Relaxed structures: Cmmm BiTi8O7(010) on Pnma BaCl2(001)

3 cells of BiTi8O7(010) on 2 of BaCl2(001), with [100] along [100]; the film is strained by +4.2% and +0.3% in the plane and −1.0% along its normal. The learned potential PET-MAD placed the film on the substrate, for up to three pairs of terminations. DFT then relaxed up to 6 Å on each side of the interface, with the rest of the substrate held and the rest of the film rigid, and the same atoms of each slab alone.

The interface (16 Ba, 6 Bi, 32 Cl, 42 O and 48 Ti atoms), relaxed in r2SCAN+rVV10:
144
Lattice="0 7.8231 0 -9.4152 0 0 0 0 48" pbc="T T F"
Cl -5.888 7.705 6.838
Cl -1.181 7.705 6.838
Ba -8.244 5.918 7.517
Ba -3.536 5.918 7.517
Cl -8.245 2.825 7.579
Cl -3.538 2.825 7.579
Cl -5.888 4.966 9.146
Cl -1.18 4.966 9.146
Ba -5.898 1.917 9.43
Ba -1.19 1.917 9.43
Cl -8.244 7.586 10.092
Cl -3.536 7.586 10.092
Cl -8.236 3.673 11.528
Cl -3.529 3.673 11.528
Ba -5.885 5.859 12.04
Ba -1.177 5.859 12.04
Cl -5.885 1.125 12.507
Cl -1.177 1.125 12.507
Cl -8.238 6.699 13.811
Cl -3.531 6.699 13.811
Ba -8.238 1.964 14.279
Ba -3.531 1.964 14.279
Cl -5.885 4.143 14.774
Cl -1.177 4.143 14.774
Cl -5.885 0.231 16.256
Cl -1.177 0.231 16.256
Ba -8.238 5.876 16.751
Ba -3.531 5.876 16.751
Cl -8.238 2.787 17.219
Cl -3.531 2.787 17.219
Cl -5.885 5.036 18.522
Cl -1.177 5.036 18.522
Ba -5.885 1.947 18.99
Ba -1.177 1.947 18.99
Cl -8.237 7.571 19.479
Cl -3.528 7.601 19.536
Cl -3.523 3.669 20.827
Cl -8.231 3.741 20.946
Ba -5.885 5.836 21.556
Ba -1.158 5.836 21.557
Cl -5.991 1.026 21.87
Cl -1.052 1.027 21.872
Ba -3.522 1.861 23.369
Cl -3.522 6.649 23.375
Ba -8.226 2.047 23.602
Cl -8.224 6.606 23.735
Cl -5.647 3.956 24.073
Cl -1.387 3.953 24.074
O -3.498 5.315 26.549
Bi -6.611 1.395 26.636
Bi -0.384 1.395 26.646
O -6.674 5.36 26.616
O -0.322 5.357 26.614
Bi -3.497 1.373 26.743
Ti -5.079 4.025 26.746
Ti -1.917 4.022 26.745
Ti -8.207 6.727 26.782
Ti -8.205 4.095 26.902
Ti -5.072 6.597 26.85
Ti -1.922 6.596 26.852
O -5.075 3.925 28.714
O -1.919 3.925 28.714
O -8.205 6.71 28.725
O -8.204 3.927 28.775
O -5.066 6.687 28.752
O -1.928 6.687 28.753
Ti -3.497 2.824 29.544
Ti -6.622 2.824 29.572
Ti -0.372 2.824 29.572
Ti -6.639 7.811 29.552
Ti -3.497 7.811 29.572
Ti -0.355 7.811 29.552
O -8.204 1.409 29.689
O -5.072 1.402 29.688
O -1.923 1.401 29.688
Ti -5.069 5.296 30.145
Ti -1.925 5.296 30.145
Ti -8.204 5.34 30.154
Ti -8.205 1.403 31.662
Ti -5.066 1.403 31.662
Ti -1.928 1.403 31.662
O -8.204 5.315 32.101
O -5.066 5.315 32.101
O -1.928 5.315 32.101
Ti -6.635 3.895 32.215
Ti -3.497 3.895 32.215
Ti -0.358 3.895 32.215
Ti -6.635 6.736 32.215
Ti -3.497 6.736 32.215
Ti -0.359 6.736 32.215
O -8.205 7.822 33.05
O -5.066 7.822 33.05
O -1.928 7.822 33.05
O -8.205 2.808 33.05
O -5.066 2.808 33.05
O -1.928 2.808 33.05
Ti -8.202 0.08 35.05
Ti -5.064 0.08 35.05
Ti -1.925 0.08 35.05
O -6.634 1.401 35.05
O -3.496 1.401 35.05
O -0.357 1.401 35.05
Ti -8.203 2.723 35.05
Ti -5.064 2.723 35.05
Ti -1.926 2.723 35.05
Bi -6.634 5.314 35.05
Bi -3.496 5.314 35.05
Bi -0.358 5.314 35.05
O -8.201 2.85 37.044
O -5.063 2.85 37.044
O -1.925 2.85 37.044
O -8.2 7.788 37.042
O -5.061 7.788 37.042
O -1.923 7.788 37.042
Ti -6.632 3.907 37.917
Ti -3.494 3.907 37.917
Ti -0.355 3.907 37.917
Ti -6.63 6.733 37.916
Ti -3.492 6.733 37.916
Ti -0.353 6.733 37.916
O -8.203 5.321 38.045
O -5.065 5.321 38.045
O -1.926 5.321 38.045
Ti -8.205 1.407 38.375
Ti -5.066 1.407 38.375
Ti -1.928 1.407 38.375
Ti -8.202 5.317 40.054
Ti -5.063 5.317 40.054
Ti -1.925 5.317 40.054
O -8.204 1.408 40.336
O -5.066 1.408 40.336
O -1.927 1.408 40.336
Ti -6.633 2.895 40.449
Ti -3.495 2.895 40.449
Ti -0.356 2.895 40.449
Ti -6.631 7.742 40.446
Ti -3.493 7.742 40.446
Ti -0.355 7.742 40.446
O -8.204 3.8 41.224
O -5.065 3.8 41.224
O -1.927 3.8 41.224
O -8.201 6.834 41.221
O -5.063 6.834 41.221
O -1.924 6.834 41.221

The strained slab of Cmmm BiTi8O7(010) alone (6 Bi, 42 O and 48 Ti atoms), relaxed in r2SCAN+rVV10:
96
Lattice="0 7.8231 0 -9.4152 0 0 0 0 28" pbc="T T F"
Bi -6.628 1.42 6.609
Bi -3.489 1.42 6.609
Bi -0.351 1.42 6.609
O -6.628 5.331 6.641
O -3.49 5.331 6.641
O -0.352 5.331 6.641
Ti -8.197 4.007 6.972
Ti -5.059 4.007 6.972
Ti -1.92 4.007 6.972
Ti -8.197 6.654 6.972
Ti -5.059 6.655 6.972
Ti -1.921 6.655 6.972
O -8.197 3.951 8.868
O -5.059 3.951 8.868
O -1.921 3.951 8.868
O -8.198 6.713 8.868
O -5.059 6.713 8.868
O -1.921 6.713 8.868
Ti -6.628 0.006 9.676
Ti -3.49 0.006 9.676
Ti -0.352 0.006 9.676
Ti -6.628 2.834 9.676
Ti -3.49 2.834 9.676
Ti -0.351 2.834 9.676
O -8.197 1.42 9.788
O -5.059 1.42 9.788
O -1.921 1.42 9.788
Ti -8.198 5.332 10.277
Ti -5.059 5.332 10.277
Ti -1.921 5.332 10.277
Ti -8.198 1.42 11.783
Ti -5.059 1.42 11.783
Ti -1.921 1.42 11.783
O -8.198 5.332 12.222
O -5.059 5.332 12.222
O -1.921 5.332 12.222
Ti -6.628 3.912 12.335
Ti -3.49 3.912 12.335
Ti -0.352 3.912 12.335
Ti -6.629 6.753 12.335
Ti -3.49 6.753 12.335
Ti -0.352 6.753 12.335
O -8.198 0.016 13.17
O -5.059 0.016 13.17
O -1.921 0.016 13.17
O -8.198 2.825 13.171
O -5.059 2.825 13.171
O -1.921 2.825 13.171
Ti -8.195 0.096 15.17
Ti -5.057 0.096 15.17
Ti -1.918 0.096 15.17
O -6.627 1.417 15.17
O -3.489 1.417 15.17
O -0.35 1.417 15.17
Ti -8.196 2.74 15.17
Ti -5.057 2.74 15.17
Ti -1.919 2.74 15.17
Bi -6.628 5.331 15.17
Bi -3.489 5.331 15.17
Bi -0.351 5.331 15.17
O -8.195 2.867 17.164
O -5.056 2.867 17.164
O -1.918 2.867 17.164
O -8.193 7.804 17.163
O -5.054 7.804 17.163
O -1.916 7.804 17.163
Ti -6.625 3.924 18.038
Ti -3.487 3.924 18.038
Ti -0.348 3.924 18.038
Ti -6.623 6.75 18.036
Ti -3.485 6.75 18.036
Ti -0.346 6.75 18.036
O -8.196 5.337 18.165
O -5.058 5.337 18.165
O -1.919 5.337 18.165
Ti -8.198 1.424 18.495
Ti -5.059 1.424 18.495
Ti -1.921 1.424 18.495
Ti -8.195 5.334 20.175
Ti -5.056 5.334 20.175
Ti -1.918 5.334 20.175
O -8.197 1.425 20.456
O -5.059 1.425 20.456
O -1.92 1.425 20.456
Ti -6.626 2.912 20.569
Ti -3.488 2.912 20.569
Ti -0.35 2.912 20.569
Ti -6.625 7.759 20.566
Ti -3.486 7.759 20.566
Ti -0.348 7.759 20.566
O -8.197 3.817 21.345
O -5.059 3.817 21.345
O -1.92 3.817 21.345
O -8.194 6.851 21.341
O -5.056 6.851 21.341
O -1.917 6.851 21.341

The interface (16 Ba, 6 Bi, 32 Cl, 42 O and 48 Ti atoms), relaxed in r2SCAN+rVV10:
144
Lattice="0 7.8231 0 -9.4152 0 0 0 0 48" pbc="T T F"
Cl -5.888 7.705 7.084
Cl -1.181 7.705 7.084
Cl -8.245 2.825 7.825
Cl -3.538 2.825 7.825
Ba -8.244 5.918 7.763
Ba -3.536 5.918 7.763
Cl -5.888 4.966 9.392
Cl -1.18 4.966 9.392
Ba -5.898 1.917 9.676
Ba -1.19 1.917 9.676
Cl -8.244 7.586 10.338
Cl -3.536 7.586 10.338
Cl -8.236 3.673 11.774
Cl -3.529 3.673 11.774
Ba -5.885 5.859 12.285
Ba -1.177 5.859 12.285
Cl -5.885 1.125 12.753
Cl -1.177 1.125 12.753
Cl -8.238 6.699 14.057
Cl -3.531 6.699 14.057
Ba -8.238 1.964 14.524
Ba -3.531 1.964 14.524
Cl -5.885 4.143 15.02
Cl -1.177 4.143 15.02
Cl -5.885 0.231 16.501
Cl -1.177 0.231 16.501
Ba -8.238 5.876 16.996
Ba -3.531 5.876 16.996
Cl -8.238 2.787 17.464
Cl -3.531 2.787 17.464
Cl -5.885 5.036 18.768
Cl -1.177 5.036 18.768
Ba -5.885 1.947 19.236
Ba -1.177 1.947 19.236
Cl -8.239 7.562 19.743
Cl -3.531 7.616 19.732
Cl -3.533 3.591 21.07
Cl -8.241 3.688 21.286
Ba -5.921 5.867 21.721
Ba -1.147 5.867 21.721
Cl -6.037 1.074 22.192
Cl -1.03 1.073 22.192
Cl -3.534 6.716 23.357
Ba -3.533 1.86 23.724
Cl -8.241 6.455 23.959
Ba -8.241 1.924 24.058
Cl -5.514 4.179 24.253
Cl -1.553 4.18 24.253
O -6.634 0.046 26.2
O -0.433 0.046 26.2
O -3.534 0.055 26.22
O -3.534 2.821 26.203
O -6.83 2.801 26.283
O -0.238 2.801 26.283
Ti -5.142 3.849 26.849
Ti -1.925 3.848 26.849
Ti -8.241 6.849 26.844
Ti -5.091 6.848 26.924
Ti -1.976 6.848 26.924
O -6.69 5.353 27.007
O -3.534 5.354 26.964
O -0.378 5.353 27.007
Ti -8.241 3.884 27.089
Ti -3.534 1.455 27.543
Ti -6.662 1.406 27.56
Ti -0.406 1.406 27.56
Ti -3.534 5.33 28.953
Ti -6.653 5.361 28.993
Ti -0.415 5.361 28.993
O -6.67 1.433 29.517
O -3.534 1.435 29.503
O -0.399 1.433 29.516
Ti -8.241 2.889 29.63
Ti -5.101 2.882 29.607
Ti -1.966 2.883 29.606
Ti -8.241 7.815 29.607
Ti -5.09 7.804 29.605
Ti -1.978 7.804 29.605
O -6.666 3.973 30.433
O -3.534 3.962 30.419
O -0.402 3.972 30.433
O -6.671 6.736 30.43
O -3.534 6.714 30.419
O -0.397 6.736 30.43
Bi -8.241 1.438 32.413
Bi -5.103 1.438 32.413
Bi -1.965 1.438 32.413
Ti -6.671 4.026 32.413
Ti -3.532 4.026 32.413
Ti -0.394 4.026 32.413
O -8.241 5.347 32.413
O -5.103 5.347 32.413
O -1.964 5.347 32.413
Ti -6.671 6.67 32.414
Ti -3.533 6.67 32.414
Ti -0.394 6.67 32.414
O -6.673 3.946 34.413
O -3.535 3.946 34.413
O -0.397 3.946 34.413
O -6.673 6.753 34.413
O -3.535 6.753 34.413
O -0.396 6.753 34.413
Ti -8.242 0.018 35.249
Ti -5.104 0.018 35.249
Ti -1.966 0.018 35.249
Ti -8.242 2.858 35.247
Ti -5.104 2.858 35.247
Ti -1.966 2.858 35.247
O -6.674 1.438 35.362
O -3.535 1.438 35.362
O -0.397 1.438 35.362
Ti -6.673 5.349 35.801
Ti -3.535 5.349 35.801
Ti -0.396 5.349 35.801
Ti -6.674 1.437 37.313
Ti -3.535 1.437 37.313
Ti -0.397 1.437 37.313
O -6.675 5.35 37.781
O -3.537 5.35 37.781
O -0.399 5.35 37.781
Ti -8.242 3.949 37.876
Ti -5.104 3.949 37.876
Ti -1.966 3.949 37.876
Ti -8.242 6.749 37.877
Ti -5.104 6.749 37.877
Ti -1.965 6.749 37.877
O -6.672 0.03 38.693
O -3.533 0.03 38.693
O -0.395 0.03 38.693
O -6.674 2.845 38.69
O -3.536 2.845 38.69
O -0.398 2.845 38.69
Ti -6.672 0.119 40.584
Ti -3.533 0.119 40.584
Ti -0.395 0.119 40.584
Ti -6.676 2.742 40.58
Ti -3.537 2.742 40.58
Ti -0.399 2.742 40.58
O -8.243 1.43 40.811
O -5.105 1.43 40.811
O -1.967 1.43 40.811
Bi -8.238 5.343 40.922
Bi -5.099 5.343 40.922
Bi -1.961 5.343 40.922

The strained slab of Cmmm BiTi8O7(010) alone (6 Bi, 42 O and 48 Ti atoms), relaxed in r2SCAN+rVV10:
96
Lattice="0 7.8231 0 -9.4152 0 0 0 0 28" pbc="T T F"
O -6.673 2.902 6.668
O -3.534 2.901 6.668
O -0.396 2.902 6.668
O -6.673 7.8 6.665
O -3.534 7.8 6.666
O -0.396 7.8 6.666
Ti -5.103 3.85 7.406
Ti -8.242 3.85 7.406
Ti -1.965 3.85 7.406
O -6.673 5.351 7.431
O -3.534 5.352 7.431
O -0.396 5.351 7.431
Ti -8.242 6.854 7.405
Ti -5.104 6.854 7.405
Ti -1.965 6.854 7.405
Ti -6.673 1.438 7.9
Ti -3.534 1.438 7.9
Ti -0.396 1.438 7.9
Ti -6.673 5.353 9.433
Ti -3.534 5.353 9.433
Ti -0.396 5.353 9.433
O -6.673 1.441 9.871
O -3.534 1.441 9.871
O -0.396 1.441 9.871
Ti -8.242 2.883 10.008
Ti -5.104 2.883 10.008
Ti -1.965 2.883 10.008
Ti -8.242 7.821 10.008
Ti -5.104 7.822 10.008
Ti -1.965 7.822 10.008
O -6.673 3.954 10.85
O -3.535 3.955 10.85
O -0.396 3.955 10.85
O -6.673 6.75 10.851
O -3.535 6.75 10.851
O -0.396 6.75 10.851
Bi -8.242 1.439 12.833
Bi -5.104 1.439 12.833
Bi -1.966 1.439 12.833
Ti -6.672 4.028 12.833
Ti -3.533 4.028 12.833
Ti -0.395 4.028 12.833
O -8.242 5.349 12.833
O -5.104 5.349 12.833
O -1.965 5.349 12.833
Ti -6.672 6.671 12.834
Ti -3.534 6.671 12.834
Ti -0.395 6.671 12.834
O -6.675 3.947 14.832
O -3.536 3.947 14.832
O -0.398 3.947 14.832
O -6.674 6.755 14.833
O -3.536 6.755 14.833
O -0.398 6.755 14.833
Ti -8.243 0.019 15.668
Ti -5.105 0.019 15.668
Ti -1.967 0.019 15.668
Ti -8.244 2.86 15.666
Ti -5.105 2.86 15.666
Ti -1.967 2.86 15.666
O -6.675 1.439 15.782
O -3.536 1.439 15.782
O -0.398 1.439 15.782
Ti -6.674 5.35 16.221
Ti -3.536 5.35 16.221
Ti -0.398 5.35 16.221
Ti -6.675 1.439 17.732
Ti -3.537 1.439 17.732
Ti -0.398 1.439 17.732
O -6.676 5.351 18.2
O -3.538 5.351 18.2
O -0.4 5.351 18.2
Ti -8.244 3.951 18.295
Ti -5.105 3.951 18.295
Ti -1.967 3.951 18.295
Ti -8.243 6.751 18.297
Ti -5.105 6.751 18.297
Ti -1.966 6.751 18.297
O -6.673 0.031 19.112
O -3.534 0.031 19.112
O -0.396 0.031 19.112
O -6.676 2.846 19.11
O -3.537 2.846 19.11
O -0.399 2.846 19.11
Ti -6.673 0.12 21.004
Ti -3.534 0.12 21.004
Ti -0.396 0.12 21.004
Ti -6.677 2.744 20.999
Ti -3.538 2.744 20.999
Ti -0.4 2.744 20.999
O -8.245 1.431 21.231
O -5.106 1.431 21.231
O -1.968 1.431 21.231
Bi -8.239 5.344 21.342
Bi -5.101 5.344 21.342
Bi -1.962 5.344 21.342
